Relaxed structures: BaGaAlS4

One point defect at a time was put into BaGaAlS4: Ga-on-Al antisite; Ga interstitial. The perfect cell has 28 atoms. Its lattice was held, and the atoms relaxed.

BaGaAlS4 (P4/nbm), relaxed in PBEsol (GPAW):
{"group": "P4/nbm", "origin": 2, "cell": {"a": 7.696, "c": 5.947}, "sites": [["Al", "2c", 0.25, 0.75, 0], ["Ba", "2a", 0.25, 0.25, 0], ["Ga", "2d", 0.25, 0.75, 0.5], ["S", "8m", 0.09, 0.59, 0.2446]]}

BaGaAlS4 (P4/nbm), relaxed in LDA (our DFT code):
{"group": "P4/nbm", "origin": 2, "cell": {"a": 7.567, "c": 5.866}, "sites": [["Al", "2c", 0.25, 0.75, 0], ["Ba", "2a", 0.25, 0.25, 0], ["Ga", "2d", 0.25, 0.75, 0.5], ["S", "8m", 0.089, 0.589, 0.247]]}

BaGaAlS4 (P4/nbm), relaxed in r2SCAN+D3(BJ) (our DFT code):
{"group": "P4/nbm", "origin": 2, "cell": {"a": 7.745, "c": 5.924}, "sites": [["Al", "2c", 0.25, 0.75, 0], ["Ba", "2a", 0.25, 0.25, 0], ["Ga", "2d", 0.25, 0.75, 0.5], ["S", "8m", 0.0927, 0.5927, 0.2463]]}

A neutral Ga-on-Al antisite in BaGaAlS4 (P4/nbm), 28-atom cell, relaxed in r2SCAN (our DFT code):
{"group": "I-4m2", "cell": {"a": 11.053, "c": 11.902}, "sites": [["Al", "2a", 0, 0, 0], ["Al", "4f", 0, 0.5, 0.0001], ["Ba", "8g", 0.2494, 0.2494, 0.5], ["Ga", "2b", 0, 0, 0.5], ["Ga", "2c", 0, 0.5, 0.25], ["Ga", "2d", 0, 0.5, 0.75], ["Ga", "4e", 0, 0, 0.2484], ["S", "8i", 0, 0.1564, 0.8779], ["S", "8i", 0, 0.1568, 0.3747], ["S", "8i", 0, 0.3441, 0.1229], ["S", "8i", 0, 0.3441, 0.6228]]}

A neutral Ga-on-Al antisite in BaGaAlS4 (P4/nbm), 28-atom cell, relaxed in PBEsol (GPAW):
{"group": "I-4m2", "cell": {"a": 10.884, "c": 11.893}, "sites": [["Al", "2a", 0, 0, 0], ["Al", "4f", 0, 0.5, 0.0001], ["Ba", "8g", 0.2494, 0.2494, 0.5], ["Ga", "2b", 0, 0, 0.5], ["Ga", "2c", 0, 0.5, 0.25], ["Ga", "2d", 0, 0.5, 0.75], ["Ga", "4e", 0, 0, 0.2485], ["S", "8i", 0, 0.1605, 0.8785], ["S", "8i", 0, 0.1616, 0.3745], ["S", "8i", 0, 0.34, 0.1224], ["S", "8i", 0, 0.34, 0.6222]]}

A neutral Ga-on-Al antisite in BaGaAlS4 (P4/nbm), 28-atom cell, relaxed in LDA (our DFT code):
{"group": "I-4m2", "cell": {"a": 10.701, "c": 11.733}, "sites": [["Al", "2a", 0, 0, 0], ["Al", "4f", 0, 0.5, 0.0001], ["Ba", "8g", 0.2492, 0.2492, 0.5], ["Ga", "2b", 0, 0, 0.5], ["Ga", "2c", 0, 0.5, 0.25], ["Ga", "2d", 0, 0.5, 0.75], ["Ga", "4e", 0, 0, 0.2484], ["S", "8i", 0, 0.1616, 0.8774], ["S", "8i", 0, 0.1617, 0.3743], ["S", "8i", 0, 0.3389, 0.1236], ["S", "8i", 0, 0.339, 0.6234]]}

A neutral Ga-on-Al antisite in BaGaAlS4 (P4/nbm), 28-atom cell, relaxed in r2SCAN+D3(BJ) (our DFT code):
{"group": "I-4m2", "cell": {"a": 10.953, "c": 11.848}, "sites": [["Al", "2a", 0, 0, 0], ["Al", "4f", 0, 0.5, 0.0001], ["Ba", "8g", 0.2494, 0.2494, 0.5], ["Ga", "2b", 0, 0, 0.5], ["Ga", "2c", 0, 0.5, 0.25], ["Ga", "2d", 0, 0.5, 0.75], ["Ga", "4e", 0, 0, 0.2484], ["S", "8i", 0, 0.1578, 0.8777], ["S", "8i", 0, 0.1582, 0.3744], ["S", "8i", 0, 0.3426, 0.1232], ["S", "8i", 0, 0.3427, 0.6231]]}

A neutral Ga interstitial in BaGaAlS4 (P4/nbm), 28-atom cell, spin-polarized, relaxed in r2SCAN (our DFT code):
{"group": "I422", "cell": {"a": 11.053, "c": 11.902}, "sites": [["Al", "8j", 0.2485, 0.2515, 0.25], ["Ba", "4d", 0, 0.5, 0.25], ["Ba", "4e", 0, 0, 0.2724], ["Ga", "2a", 0, 0, 0], ["Ga", "8g", 0.247, 0.247, 0], ["S", "16k", 0.0934, 0.2479, 0.8705], ["S", "16k", 0.0952, 0.2549, 0.3755]]}

A neutral Ga interstitial in BaGaAlS4 (P4/nbm), 28-atom cell, spin-polarized, relaxed in PBEsol (GPAW):
29
Lattice="7.6965 0 5.9465 0 7.6965 5.9465 0 -7.6965 5.9465" pbc="T T T"
S 1.169 -2.583 4.444
S 2.654 1.305 4.555
Al 0 -3.809 5.947
Ba 0 -0.005 5.947
Al 3.892 -0.006 5.947
Al 0 3.799 5.947
Ba 0 7.691 5.947
Ba 3.848 3.843 6.273
S 1.311 -5.048 7.339
S 6.385 -2.659 7.339
S 2.654 -1.317 7.339
S 5.119 1.164 7.449
S 1.169 2.572 7.449
S 2.577 6.522 7.449
Ga 3.848 -7.611 8.92
Ga 0.091 -3.853 8.92
Ga 3.848 -3.858 8.92
Ga 7.606 -3.853 8.92
Ga 3.848 -0.097 8.92
S 2.578 1.164 10.39
S 6.527 2.572 10.39
S 5.119 6.522 10.39
S 6.386 -5.048 10.501
S 1.311 -2.659 10.501
S 5.043 -1.317 10.501
Ba 3.848 3.843 11.567
Al 3.804 -0.006 11.893
S 5.043 1.305 13.285
S 6.527 -2.583 13.396

A neutral Ga interstitial in BaGaAlS4 (P4/nbm), 28-atom cell, spin-polarized, relaxed in LDA (our DFT code):
{"group": "I422", "cell": {"a": 10.701, "c": 11.733}, "sites": [["Al", "8j", 0.247, 0.253, 0.25], ["Ba", "4d", 0, 0.5, 0.25], ["Ba", "4e", 0, 0, 0.2766], ["Ga", "2a", 0, 0, 0], ["Ga", "8g", 0.2445, 0.2445, 0], ["S", "16k", 0.0864, 0.2425, 0.8683], ["S", "16k", 0.0903, 0.2566, 0.3775]]}

A neutral Ga interstitial in BaGaAlS4 (P4/nbm), 28-atom cell, spin-polarized, relaxed in r2SCAN+D3(BJ) (our DFT code):
{"group": "I422", "cell": {"a": 10.953, "c": 11.848}, "sites": [["Al", "8j", 0.2484, 0.2516, 0.25], ["Ba", "4d", 0, 0.5, 0.25], ["Ba", "4e", 0, 0, 0.2725], ["Ga", "2a", 0, 0, 0], ["Ga", "8g", 0.2468, 0.2468, 0], ["S", "16k", 0.0919, 0.2476, 0.8705], ["S", "16k", 0.0939, 0.2552, 0.376]]}
